Relaxed surfaces of Gd8Si4O19 (P21)

Miller indices refer to the conventional cell with roughly a = 9.1 Å, b = 7.1 Å, c = 13.5 Å, beta = 107.6°. A slab's termination, or an adsorbate's site, needn't be the most stable one. Unless it was free, the lattice is the bulk crystal's, which may come from another functional.

A (100) slab (32 Gd, 76 O and 16 Si atoms), relaxed in r2SCAN with the first 62 atoms held:
124
Lattice="6.9761 0 0 0 13.4581 0 0 0 32.6811" pbc="T T F"
Gd 2.635 1.214 12.54
Gd 0.881 4.564 12.526
Gd 2.634 7.933 12.504
Gd 0.848 11.321 12.454
Gd 6.123 1.542 12.95
Gd 4.336 4.893 13.036
Gd 6.122 8.281 12.986
Gd 4.369 11.65 12.964
O 0.959 0.044 13.727
O 0.975 6.797 13.744
O 2.53 10.176 13.74
O 4.345 0.365 13.777
O 2.502 3.414 13.821
O 6.152 3.727 13.761
O 4.325 7.074 13.785
O 6.157 10.46 13.764
Si 0.648 0.259 15.325
O 6.519 1.483 15.286
Si 0.645 6.976 15.343
O 6.511 8.19 15.331
Si 2.887 10.353 15.333
O 3.987 11.584 15.329
Si 2.972 3.391 15.444
O 3.984 4.757 15.41
O 6.74 5.755 15.946
O 3.81 9.151 15.916
O 6.711 12.534 15.955
Gd 4.516 0.225 16.087
Gd 5.998 3.566 16.081
Gd 4.492 6.91 16.11
Gd 5.982 10.288 16.106
O 1.968 0.489 16.202
O 1.935 7.203 16.252
O 1.609 10.557 16.27
O 1.647 3.665 16.411
O 5.135 1.847 17.8
O 5.097 8.413 17.94
O 5.457 5.022 18.009
O 5.424 11.767 17.959
Gd 2.51 1.946 18.13
Gd 1.028 5.287 18.123
Gd 2.494 8.682 18.104
Gd 1.004 12.06 18.1
O 3.223 6.436 18.255
O 0.322 9.819 18.294
O 3.252 13.215 18.264
O 0.495 0.755 18.8
Si 6.46 2.121 18.767
O 3.031 4.029 18.924
Si 4.136 5.252 18.886
O 0.498 7.386 18.882
Si 6.375 8.617 18.877
O 3.023 10.78 18.88
Si 4.133 11.994 18.868
O 2.664 1.785 20.45
O 5.99 2.098 20.39
O 0.857 5.147 20.434
O 2.669 8.51 20.446
O 0.837 11.896 20.425
O 4.447 5.468 20.483
O 6.018 8.794 20.47
O 4.463 12.173 20.466
O 4.975 12.454 9.317
O 0.53 0.185 9.358
O 5.515 2.33 9.415
O 2.993 3.539 9.393
O 4.986 5.702 9.374
O 0.528 6.906 9.404
O 5.504 9.074 9.364
O 2.984 10.28 9.406
Gd 0.772 2.405 9.576
Gd 2.761 5.76 9.584
Gd 0.755 9.122 9.563
Gd 2.753 12.504 9.558
Si 6.396 12.623 10.014
Si 4.081 2.516 10.082
Si 6.406 5.878 10.076
Si 4.083 9.247 10.062
O 0.435 11.307 10.134
O 3.058 1.208 10.19
O 0.457 4.569 10.18
O 3.062 7.937 10.171
O 4.326 2.786 11.725
O 6.139 6.144 11.714
O 0.826 9.087 11.749
O 4.354 9.506 11.704
O 2.678 12.452 11.749
O 6.123 12.881 11.66
O 0.844 2.353 11.761
O 2.686 5.715 11.769
Gd 0.869 0.635 21.169
Gd 0.917 7.336 21.241
Gd 2.606 10.703 21.23
Gd 2.602 3.994 21.26
Gd 4.335 0.913 21.7
Gd 6.148 4.266 21.683
Gd 4.32 7.61 21.729
Gd 6.151 11 21.717
O 6.171 6.495 22.434
O 6.182 13.244 22.446
O 0.851 2.741 22.514
O 4.322 3.148 22.453
O 2.581 6.174 22.466
O 0.886 9.481 22.505
O 4.311 9.859 22.466
O 2.639 12.833 22.507
O 3.925 0.947 24.055
O 6.556 4.322 24.059
O 4.065 7.529 24.111
O 6.564 10.993 24.069
Si 0.583 2.993 24.16
Si 2.851 6.263 24.221
Si 0.64 9.703 24.157
Si 2.918 13.077 24.152
Gd 4.221 3.131 24.619
Gd 6.148 6.473 24.591
Gd 4.284 9.801 24.636
Gd 6.249 13.197 24.625
O 6.456 1.967 24.805
O 6.571 8.638 24.838
O 2.073 9.861 24.832
O 4.032 12.038 24.779
O 2.011 3.159 24.852
O 1.499 13.232 24.859

A (100) slab (32 Gd, 76 O and 16 Si atoms), relaxed in r2SCAN:
124
Lattice="6.9761 0 0 0 13.4581 0 0 0 31.4326" pbc="T T F"
O 5.448 13.047 7.918
O 2.935 0.797 7.974
O 4.977 2.979 7.956
O 0.538 4.178 8.038
O 5.544 6.33 7.978
O 3.03 7.495 7.977
O 5.052 9.693 8.032
Gd 2.746 3.014 8.188
Gd 0.771 6.429 8.185
Gd 2.895 9.701 8.201
Gd 0.684 13.086 8.216
Si 4.024 13.217 8.62
Si 6.395 3.143 8.663
Si 4.118 6.479 8.666
O 0.579 8.712 8.709
Si 6.501 10.06 8.677
O 2.972 11.916 8.71
O 0.412 1.805 8.762
O 3.096 5.177 8.791
O 6.124 3.387 10.309
O 4.379 6.745 10.311
O 4.315 13.446 10.268
O 2.68 2.948 10.369
O 0.83 6.358 10.353
O 2.749 9.7 10.377
O 6.131 10.051 10.385
O 0.816 13.069 10.368
Gd 0.835 1.841 11.116
Gd 2.67 5.202 11.102
Gd 0.879 8.586 11.088
Gd 2.656 11.934 11.111
Gd 4.345 2.112 11.636
Gd 6.098 5.505 11.585
Gd 4.441 8.873 11.6
Gd 6.085 12.215 11.572
O 6.133 0.954 12.346
O 0.997 4.049 12.348
O 2.494 0.656 12.423
O 4.328 4.302 12.382
O 2.55 7.401 12.363
O 6.196 7.679 12.384
O 1.011 10.768 12.356
O 4.324 11.079 12.397
Si 0.657 4.213 13.942
O 6.508 5.414 13.938
Si 2.905 7.588 13.949
O 4.013 8.814 13.947
Si 0.662 10.963 13.942
O 6.519 12.176 13.897
Si 2.969 0.627 14.041
O 3.986 1.991 14.006
O 6.756 2.978 14.529
O 3.821 6.382 14.536
O 6.72 9.771 14.553
Gd 5.995 0.801 14.689
Gd 4.506 4.137 14.722
Gd 6.004 7.519 14.726
Gd 4.524 10.919 14.714
O 1.936 4.435 14.871
O 1.631 7.805 14.888
O 1.96 11.179 14.859
O 1.654 0.899 15.024
O 5.142 12.558 16.41
O 5.119 5.652 16.546
O 5.448 2.278 16.575
O 5.425 9.022 16.563
Gd 1.035 2.538 16.718
Gd 2.517 5.938 16.707
Gd 1.018 9.32 16.711
Gd 2.507 12.655 16.744
O 3.233 3.686 16.88
O 0.333 7.075 16.897
O 3.269 10.479 16.905
O 0.498 11.466 17.428
Si 6.457 12.83 17.392
O 3.031 1.281 17.536
Si 4.15 2.494 17.491
O 0.525 4.643 17.487
Si 6.394 5.869 17.484
O 3.021 8.043 17.495
Si 4.146 9.244 17.491
O 0.836 2.378 19.036
O 2.708 5.778 19.049
O 5.982 12.801 19.011
O 4.499 2.689 19.078
O 6.039 6.056 19.071
O 0.84 9.155 19.051
O 4.485 9.408 19.086
O 2.645 12.503 19.087
Gd 0.953 4.584 19.833
Gd 2.611 7.952 19.848
Gd 0.857 11.345 19.797
Gd 2.597 1.242 19.861
Gd 6.144 1.523 20.322
Gd 4.368 4.87 20.345
Gd 6.159 8.254 20.331
Gd 4.324 11.616 20.316
O 2.644 3.406 21.049
O 4.304 0.388 21.066
O 6.237 3.756 21.056
O 0.891 6.711 21.123
O 4.318 7.099 21.081
O 2.636 10.07 21.125
O 6.168 10.509 21.064
O 0.827 0.01 21.166
O 6.584 8.28 22.643
O 6.46 1.54 22.724
O 4.067 4.745 22.724
O 3.9 11.653 22.672
Si 0.536 0.24 22.814
Si 3.013 3.397 22.756
Si 0.631 6.977 22.768
Si 2.907 10.314 22.77
Gd 4.172 0.371 23.217
Gd 6.383 3.755 23.232
Gd 4.259 7.028 23.249
Gd 6.235 10.443 23.246
O 1.564 3.765 23.401
O 4.026 9.279 23.395
O 1.96 0.41 23.516
O 6.518 5.962 23.457
O 2.056 7.126 23.457
O 1.489 10.478 23.478
O 6.423 12.66 23.46

A (10-2) slab (32 Gd, 76 O and 16 Si atoms), relaxed in r2SCAN with the first 58 atoms held:
124
Lattice="6.9761 0 0 0 19.1664 0 0 0 26.8876" pbc="T T F"
O 2.502 3.262 11.137
O 3.81 10.527 11.104
O 2.53 12.931 11.134
O 5.097 8.379 11.271
O 6.152 3.446 11.397
O 6.157 13.028 11.402
O 5.135 18.157 11.361
Gd 0.881 4.917 11.648
Gd 2.494 8.341 11.584
Gd 0.848 14.577 11.643
Gd 2.51 17.898 11.588
Si 2.972 1.775 11.789
Si 6.375 7.61 11.845
Si 2.887 11.556 11.956
Si 6.46 17.391 12.012
Gd 5.998 1.268 12.213
Gd 4.336 4.589 12.159
Gd 5.982 10.825 12.217
Gd 4.369 14.25 12.154
O 1.647 1.009 12.44
O 2.669 6.139 12.399
O 2.664 15.72 12.404
O 1.609 10.788 12.53
O 6.018 6.235 12.667
O 0.322 8.64 12.697
O 5.99 15.905 12.664
O 3.984 2.372 13.019
O 3.987 12.07 13.074
O 3.023 8.505 13.815
O 3.031 18.039 13.813
O 6.74 2.298 14.149
O 0.975 4.734 14.185
O 6.711 11.894 14.199
O 0.959 14.323 14.156
O 5.457 0.118 14.338
O 5.424 9.753 14.331
O 4.325 4.812 14.454
O 4.345 14.411 14.468
Gd 1.028 0.123 14.626
Gd 2.634 6.334 14.704
Gd 1.004 9.745 14.656
Gd 2.635 15.888 14.728
Si 4.133 9.02 14.915
Si 4.136 18.581 14.911
Si 0.645 3.353 15.01
Si 0.648 12.958 15.014
Gd 6.122 6.039 15.221
Gd 6.123 15.651 15.197
Gd 4.492 2.628 15.268
Gd 4.516 12.25 15.299
O 0.837 7.561 15.471
O 0.857 17.129 15.456
O 1.935 2.62 15.594
O 1.968 12.255 15.587
O 3.223 0.479 15.726
O 4.463 7.639 15.74
O 3.252 10.075 15.776
O 4.447 17.217 15.769
O 2.908 5.492 7.686
O 2.862 15.172 7.744
O 5.607 6.299 8.047
O 0.872 2.056 8.145
O 6.726 8.996 8.13
O 5.551 16.023 8.067
O 0.884 11.611 8.187
O 6.783 18.605 8.175
O 4.305 2.063 8.442
O 4.271 11.674 8.419
Gd 0.771 6.841 8.493
Gd 0.718 16.459 8.526
Si 4.113 6.085 8.646
Gd 2.591 3.461 8.715
Gd 2.581 13.087 8.706
Si 4.091 15.726 8.698
Si 0.653 0.619 8.911
Si 0.611 10.151 8.899
Gd 4.504 9.539 9.147
Gd 6.049 3.28 9.155
Gd 6.04 12.82 9.179
Gd 4.532 19.155 9.213
O 3.421 7.41 9.311
O 0.792 4.755 9.387
O 0.741 14.359 9.389
O 2.035 0.039 9.512
O 1.946 9.494 9.505
O 3.423 17.011 9.464
O 4.304 4.842 9.75
O 4.327 14.431 9.727
O 6.485 1.11 10.026
O 6.453 10.639 10.023
O 0.509 7.107 10.716
O 0.5 16.799 10.756
O 6.496 3.857 16.122
O 6.519 13.484 16.142
O 0.549 0.337 16.815
O 0.516 10.068 16.869
O 2.626 6.143 17.142
O 2.627 15.658 17.159
O 5.062 1.5 17.348
O 3.63 3.591 17.486
O 6.216 6.221 17.494
O 5.031 11.338 17.476
O 6.198 15.823 17.465
Gd 2.481 1.448 17.71
Gd 0.876 7.813 17.688
Gd 2.533 11.005 17.71
Gd 0.942 17.301 17.703
Si 6.38 0.802 17.943
Si 6.396 10.586 18.112
Si 2.873 4.863 18.194
Gd 4.368 7.48 18.168
Si 2.824 14.267 18.174
Gd 4.358 17.007 18.172
Gd 6.221 4.083 18.347
O 2.674 8.926 18.442
Gd 6.196 13.788 18.383
O 2.705 18.479 18.426
O 6.002 9.009 18.573
O 6.083 18.51 18.639
O 0.268 1.935 18.737
O 1.406 4.514 18.778
O 1.314 14.253 18.893
O 4.127 14.877 19.091
O 4.059 5.457 19.18

A (10-1) slab (32 Gd, 76 O and 16 Si atoms), relaxed in r2SCAN with the first 81 atoms held:
124
Lattice="6.9761 0 0 0 13.8054 0 0 0 34.5317" pbc="T T F"
O 3.984 2.622 11.921
O 0.975 5.256 11.919
O 5.135 12.662 11.935
O 1.647 1.144 12.007
O 4.463 8.549 12.023
O 0.495 11.184 12.021
O 4.325 5.445 12.125
Gd 6.122 6.885 12.268
Gd 2.51 12.531 12.254
Si 6.46 12.264 12.858
O 6.74 3.057 12.966
Si 0.645 4.385 13.27
Gd 4.492 3.849 13.824
Gd 0.848 9.578 13.775
O 6.511 5.333 14.028
O 2.53 7.877 14.049
O 2.664 10.94 13.951
O 5.457 1.186 14.103
O 1.935 3.987 14.118
O 5.99 11.221 14.102
O 6.157 8.083 14.247
O 3.031 13.643 14.185
Gd 1.028 1.319 14.359
Gd 4.369 9.511 14.378
Si 4.136 0.811 14.928
O 3.81 5.709 15.089
O 3.223 2.126 15.187
Si 2.887 7.009 15.396
Gd 5.982 6.47 15.954
Gd 2.635 12.121 15.959
O 0.959 10.465 16.141
O 0.857 13.556 16.062
O 5.097 3.858 16.191
O 3.987 7.966 16.17
O 0.498 2.467 16.273
O 1.609 6.575 16.252
O 4.447 13.774 16.303
O 4.345 10.682 16.382
Gd 2.494 3.963 16.489
Gd 6.123 12.117 16.484
Si 6.375 3.424 17.047
O 6.711 8.307 17.256
O 0.322 4.724 17.354
Si 0.648 9.622 17.515
Gd 0.881 0.922 18.065
Gd 4.516 9.114 18.085
O 2.669 2.35 18.196
O 5.424 6.446 18.325
O 1.968 9.247 18.34
O 6.519 10.595 18.258
O 2.502 13.018 18.341
O 6.018 2.556 18.394
O 3.023 5.1 18.416
O 6.152 13.298 18.493
Gd 1.004 6.584 18.62
Gd 4.336 0.855 18.668
Si 4.133 6.048 19.173
O 3.252 7.376 19.477
Si 2.972 11.975 19.585
Gd 2.634 3.548 20.176
Gd 5.998 11.708 20.19
O 0.837 4.988 20.318
O 0.975 1.884 20.42
O 5.135 9.289 20.436
O 3.984 13.055 20.422
O 4.463 5.177 20.525
O 0.495 7.811 20.522
O 1.647 11.577 20.508
O 4.325 2.072 20.626
Gd 6.122 3.513 20.769
Gd 2.51 9.158 20.755
Si 6.46 8.891 21.359
O 6.74 13.49 21.468
Si 0.645 1.012 21.772
Gd 4.492 0.477 22.325
Gd 0.848 6.205 22.277
O 6.511 1.961 22.529
O 2.664 7.568 22.452
O 2.53 4.505 22.551
O 5.99 7.848 22.603
O 5.457 11.619 22.604
O 4.962 6.86 7.787
O 0.585 5.636 7.875
Gd 2.694 7.039 8.168
Si 6.428 6.706 8.477
O 0.462 8.023 8.638
Gd 0.818 4.264 9.724
O 2.724 5.683 9.762
O 3.069 8.44 9.843
O 2.496 2.792 9.928
O 6.107 6.006 9.973
O 5.498 9.849 9.989
O 6.137 2.848 10.072
Gd 0.724 9.722 10.169
Gd 4.382 4.193 10.268
Si 4.094 9.507 10.66
O 2.989 10.68 10.925
Si 2.913 1.577 11.013
Gd 5.856 1.228 11.68
Gd 2.686 6.947 11.717
O 0.834 8.318 11.815
O 1.956 0.489 22.501
O 3.027 10.352 22.628
O 6.161 4.755 22.747
Gd 4.313 6.118 22.845
Gd 1.261 11.919 22.849
Si 4.17 11.247 23.47
O 4.034 2.386 23.641
O 3.353 12.6 23.763
Si 2.91 3.547 23.907
Gd 2.553 8.817 24.316
Gd 6.262 3.378 24.409
O 0.859 10.232 24.454
O 1.501 3.185 24.569
O 0.856 7.063 24.574
O 3.927 4.616 24.741
O 4.41 10.238 24.736
O 4.271 7.376 24.79
Gd 6.163 8.821 24.791
O 6.536 5.06 25.944
Si 0.553 6.389 26.085
Gd 4.299 6.045 26.395
O 6.398 7.465 26.668
O 2.027 6.263 26.761
